Relaxed structures: Sc2Zn

In Sc2Zn, every Zn atom was replaced by Mg or Cd. Each began in the structure of Sc2Zn, and the atoms and the lattice relaxed within its symmetry.

Sc2Zn (Cmcm), relaxed in PBEsol (our DFT code):
{"group": "Cmcm", "cell": {"a": 3.314, "b": 15.03, "c": 4.754}, "sites": [["Sc", "4c", 0, 0.0832, 0.75], ["Sc", "4c", 0, 0.2235, 0.25], ["Zn", "4c", 0, 0.4288, 0.75]]}

Sc2Zn (Cmcm), relaxed in SOGGA (VASP):
{"group": "Cmcm", "cell": {"a": 3.309, "b": 15.029, "c": 4.754}, "sites": [["Sc", "4c", 0, 0.0834, 0.75], ["Sc", "4c", 0, 0.2234, 0.25], ["Zn", "4c", 0, 0.4294, 0.75]]}

Sc2Zn (Cmcm), relaxed in r2SCAN+SOC (our DFT code):
{"group": "Cmcm", "cell": {"a": 3.385, "b": 15.12, "c": 4.799}, "sites": [["Sc", "4c", 0, 0.0812, 0.75], ["Sc", "4c", 0, 0.224, 0.25], ["Zn", "4c", 0, 0.4258, 0.75]]}

Sc2Zn (Cmcm), relaxed in HSE06 (our DFT code):
{"group": "Cmcm", "cell": {"a": 3.423, "b": 15.166, "c": 4.841}, "sites": [["Sc", "4c", 0, 0.0823, 0.75], ["Sc", "4c", 0, 0.225, 0.25], ["Zn", "4c", 0, 0.425, 0.75]]}

Sc2Zn (Cmcm), relaxed in vdW-DF-cx (SIESTA):
{"group": "Cmcm", "cell": {"a": 3.353, "b": 14.895, "c": 4.733}, "sites": [["Sc", "4c", 0, 0.0818, 0.75], ["Sc", "4c", 0, 0.2254, 0.25], ["Zn", "4c", 0, 0.4254, 0.75]]}

Sc2Mg (Cmcm), relaxed in r2SCAN (our DFT code):
{"group": "Cmcm", "cell": {"a": 3.432, "b": 16.257, "c": 5.133}, "sites": [["Mg", "4c", 0, 0.4347, 0.75], ["Sc", "4c", 0, 0.0987, 0.75], ["Sc", "4c", 0, 0.2282, 0.25]]}

Sc2Mg (Cmcm), relaxed in PBEsol (our DFT code):
{"group": "Cmcm", "cell": {"a": 3.318, "b": 16.347, "c": 5.087}, "sites": [["Mg", "4c", 0, 0.4385, 0.75], ["Sc", "4c", 0, 0.1038, 0.75], ["Sc", "4c", 0, 0.2263, 0.25]]}

Sc2Mg (Cmcm), relaxed in SOGGA (VASP):
{"group": "Cmcm", "cell": {"a": 3.326, "b": 16.316, "c": 5.09}, "sites": [["Mg", "4c", 0, 0.4381, 0.75], ["Sc", "4c", 0, 0.1032, 0.75], ["Sc", "4c", 0, 0.2264, 0.25]]}

Sc2Mg (Cmcm), relaxed in r2SCAN+SOC (our DFT code):
{"group": "Cmcm", "cell": {"a": 3.436, "b": 16.244, "c": 5.129}, "sites": [["Mg", "4c", 0, 0.4345, 0.75], ["Sc", "4c", 0, 0.0985, 0.75], ["Sc", "4c", 0, 0.2283, 0.25]]}

Sc2Mg (Cmcm), relaxed in HSE06 (our DFT code):
{"group": "Cmcm", "cell": {"a": 3.468, "b": 16.182, "c": 5.141}, "sites": [["Mg", "4c", 0, 0.4328, 0.75], ["Sc", "4c", 0, 0.0978, 0.75], ["Sc", "4c", 0, 0.2292, 0.25]]}

Sc2Mg (Cmcm), relaxed in vdW-DF-cx (SIESTA):
{"group": "Cmcm", "cell": {"a": 3.304, "b": 16.479, "c": 5.123}, "sites": [["Mg", "4c", 0, 0.4399, 0.75], ["Sc", "4c", 0, 0.1059, 0.75], ["Sc", "4c", 0, 0.2256, 0.25]]}

Sc2Cd (Cmcm), relaxed in PBEsol (our DFT code):
{"group": "Cmcm", "cell": {"a": 3.346, "b": 15.847, "c": 4.959}, "sites": [["Cd", "4c", 0, 0.434, 0.75], ["Sc", "4c", 0, 0.0947, 0.75], ["Sc", "4c", 0, 0.2261, 0.25]]}

Sc2Cd (Cmcm), relaxed in SOGGA (VASP):
{"group": "Cmcm", "cell": {"a": 3.341, "b": 15.834, "c": 4.956}, "sites": [["Cd", "4c", 0, 0.4344, 0.75], ["Sc", "4c", 0, 0.0946, 0.75], ["Sc", "4c", 0, 0.2259, 0.25]]}

Sc2Cd (Cmcm), relaxed in r2SCAN+SOC (our DFT code):
{"group": "Cmcm", "cell": {"a": 3.504, "b": 15.675, "c": 4.987}, "sites": [["Cd", "4c", 0, 0.4254, 0.75], ["Sc", "4c", 0, 0.0882, 0.75], ["Sc", "4c", 0, 0.2297, 0.25]]}

Sc2Cd (Cmcm), relaxed in HSE06 (our DFT code):
{"group": "Cmcm", "cell": {"a": 3.493, "b": 15.796, "c": 5.026}, "sites": [["Cd", "4c", 0, 0.4263, 0.75], ["Sc", "4c", 0, 0.0901, 0.75], ["Sc", "4c", 0, 0.2294, 0.25]]}

Sc2Cd (Cmcm), relaxed in vdW-DF-cx (SIESTA):
{"group": "Cmcm", "cell": {"a": 3.334, "b": 15.824, "c": 4.963}, "sites": [["Cd", "4c", 0, 0.4345, 0.75], ["Sc", "4c", 0, 0.0953, 0.75], ["Sc", "4c", 0, 0.2261, 0.25]]}

Sc2Cd (Cmcm), held on the lattice of Sc2Zn, relaxed in r2SCAN (our DFT code):
{"group": "Cmcm", "cell": {"a": 3.385, "b": 15.121, "c": 4.799}, "sites": [["Cd", "4c", 0, 0.4261, 0.75], ["Sc", "4c", 0, 0.0887, 0.75], ["Sc", "4c", 0, 0.2308, 0.25]]}

Sc2Cd (Cmcm), held on the lattice of Sc2Zn, relaxed in PBEsol (our DFT code):
{"group": "Cmcm", "cell": {"a": 3.314, "b": 15.03, "c": 4.754}, "sites": [["Cd", "4c", 0, 0.4311, 0.75], ["Sc", "4c", 0, 0.0927, 0.75], ["Sc", "4c", 0, 0.2289, 0.25]]}

Sc2Cd (Cmcm), held on the lattice of Sc2Zn, relaxed in SOGGA (VASP):
{"group": "Cmcm", "cell": {"a": 3.309, "b": 15.03, "c": 4.754}, "sites": [["Cd", "4c", 0, 0.4314, 0.75], ["Sc", "4c", 0, 0.0927, 0.75], ["Sc", "4c", 0, 0.2287, 0.25]]}

Sc2Cd (Cmcm), held on the lattice of Sc2Zn, relaxed in r2SCAN+SOC (our DFT code):
{"group": "Cmcm", "cell": {"a": 3.385, "b": 15.12, "c": 4.799}, "sites": [["Cd", "4c", 0, 0.4259, 0.75], ["Sc", "4c", 0, 0.0885, 0.75], ["Sc", "4c", 0, 0.2308, 0.25]]}

Sc2Cd (Cmcm), held on the lattice of Sc2Zn, relaxed in HSE06 (our DFT code):
{"group": "Cmcm", "cell": {"a": 3.423, "b": 15.168, "c": 4.841}, "sites": [["Cd", "4c", 0, 0.4246, 0.75], ["Sc", "4c", 0, 0.0884, 0.75], ["Sc", "4c", 0, 0.2314, 0.25]]}

Sc2Cd (Cmcm), held on the lattice of Sc2Zn, relaxed in vdW-DF-cx (SIESTA):
{"group": "Cmcm", "cell": {"a": 3.354, "b": 14.891, "c": 4.733}, "sites": [["Cd", "4c", 0, 0.4275, 0.75], ["Sc", "4c", 0, 0.0902, 0.75], ["Sc", "4c", 0, 0.2315, 0.25]]}
